Relaxed structures: GaSb/In0.8125Ga0.1875As0.375Sb0.625 on In0.3125Ga0.6875Sb(001)

Each layer is strained to the substrate's lattice, and an alloy is one quasirandom cell.

Bulk In0.8125Ga0.1875As0.375Sb0.625, strained in its (001) plane (6 As, 3 Ga, 13 In and 10 Sb atoms), relaxed in r2SCAN+rVV10:
32
Lattice="8.8247 0 0 0 8.8247 0 0 0 12.6443" pbc="T T T"
In 0.054 4.553 0.823
In 0.05 8.688 0.814
In 4.344 4.459 0.933
In 4.331 8.782 0.921
As 2.152 4.455 2.438
As 2.156 8.779 2.409
Sb 6.663 4.539 2.535
Sb 6.639 8.705 2.492
In 2.085 2.186 3.883
In 6.745 2.188 4.033
In 2.177 6.636 3.976
Ga 6.643 6.647 4.123
As 4.487 6.627 5.385
Sb 4.392 2.212 5.51
As 8.748 6.713 5.484
As 0.027 2.099 5.587
In 8.799 4.438 6.925
Ga 8.801 8.78 6.93
In 4.457 4.569 7.025
In 4.446 8.683 7.03
Sb 2.088 8.766 8.516
Sb 2.183 4.456 8.601
Sb 6.746 8.71 8.646
Sb 6.664 4.531 8.738
In 2.19 2.177 10.184
In 6.631 2.185 10.257
In 2.089 6.634 10.304
Ga 6.756 6.641 10.343
Sb 4.484 6.63 11.793
As 8.761 6.62 11.822
Sb 0.026 2.209 11.934
Sb 4.382 2.2 11.915

A superlattice of the two layers (11 As, 28 Ga, 20 In and 37 Sb atoms), relaxed in r2SCAN:
96
Lattice="8.8247 0 0 0 8.8247 0 0 0 36.9333" pbc="T T T"
Ga 0.007 4.435 0.679
Ga 4.404 4.519 0.716
Ga 4.404 8.721 0.717
Ga 0.007 8.805 0.659
Sb 6.625 4.426 2.19
Sb 2.197 4.455 2.203
Sb 2.193 8.785 2.197
Sb 6.63 8.813 2.183
Ga 2.207 2.205 3.659
Ga 6.616 2.205 3.676
Ga 2.184 6.622 3.738
Ga 6.639 6.622 3.702
Sb 0.003 2.207 5.18
Sb 4.407 2.206 5.182
Sb 4.418 6.62 5.198
Sb 8.817 6.619 5.235
Ga 0 0.012 6.706
Ga 4.411 0.004 6.697
Ga -0.001 4.401 6.707
Ga 4.412 4.41 6.697
Sb 2.207 0.003 8.209
Sb 6.617 0.005 8.203
Sb 2.207 4.41 8.21
Sb 6.617 4.407 8.205
Ga 2.206 2.205 9.718
Ga 6.618 2.205 9.706
Ga 2.205 6.62 9.717
Ga 6.619 6.62 9.704
Sb 4.42 2.204 11.208
Sb 8.817 2.203 11.217
Sb 4.418 6.62 11.217
Sb 8.818 6.621 11.223
Ga 4.421 0.007 12.718
Ga 8.817 0.003 12.735
Ga 4.421 4.404 12.711
Ga 8.815 4.408 12.723
Sb 2.216 0.012 14.212
Sb 2.212 4.398 14.198
Sb 6.612 4.406 14.241
Sb 6.61 0.004 14.252
Ga 2.21 2.212 15.735
Ga 2.227 6.61 15.673
Ga 6.614 2.21 15.774
Ga 6.6 6.611 15.752
Sb 0.018 2.212 17.247
Sb 0.04 6.612 17.161
Sb 4.372 6.601 17.233
Sb 4.393 2.223 17.267
In 0.085 4.455 18.93
In 0.081 8.783 18.91
In 4.327 4.426 19.014
In 4.317 8.811 18.951
Sb 6.63 8.716 20.54
As 2.181 8.819 20.505
As 2.166 4.415 20.555
Sb 6.66 4.523 20.601
In 2.11 2.181 22.031
In 2.177 6.64 22.043
In 6.729 2.181 22.121
Ga 6.646 6.65 22.179
As 4.491 6.63 23.463
Sb 4.409 2.211 23.648
As 8.747 6.713 23.561
As 0.013 2.097 23.683
In 8.795 4.441 25.026
Ga 8.796 8.778 25.024
In 4.461 4.585 25.132
In 4.449 8.668 25.14
Sb 2.082 8.761 26.619
Sb 2.181 4.459 26.711
Sb 6.751 8.704 26.752
Sb 6.666 4.534 26.85
In 2.187 2.172 28.296
In 6.631 2.179 28.368
In 2.082 6.638 28.423
Ga 6.76 6.645 28.456
Sb 4.487 6.646 29.903
As 8.755 6.627 29.948
Sb 4.383 2.185 30.03
Sb 0.021 2.206 30.059
In 0.039 4.558 31.595
In 0.037 8.687 31.604
In 4.343 4.462 31.665
In 4.338 8.778 31.709
As 2.165 4.472 33.172
As 2.153 8.768 33.193
Sb 6.632 4.549 33.301
Sb 6.638 8.692 33.317
In 2.093 2.212 34.611
In 6.747 2.212 34.815
In 2.193 6.615 34.765
Ga 6.617 6.617 34.95
As 0.06 2.213 36.336
Sb 4.371 2.208 36.277
As 4.465 6.619 36.265
As 8.761 6.614 36.271
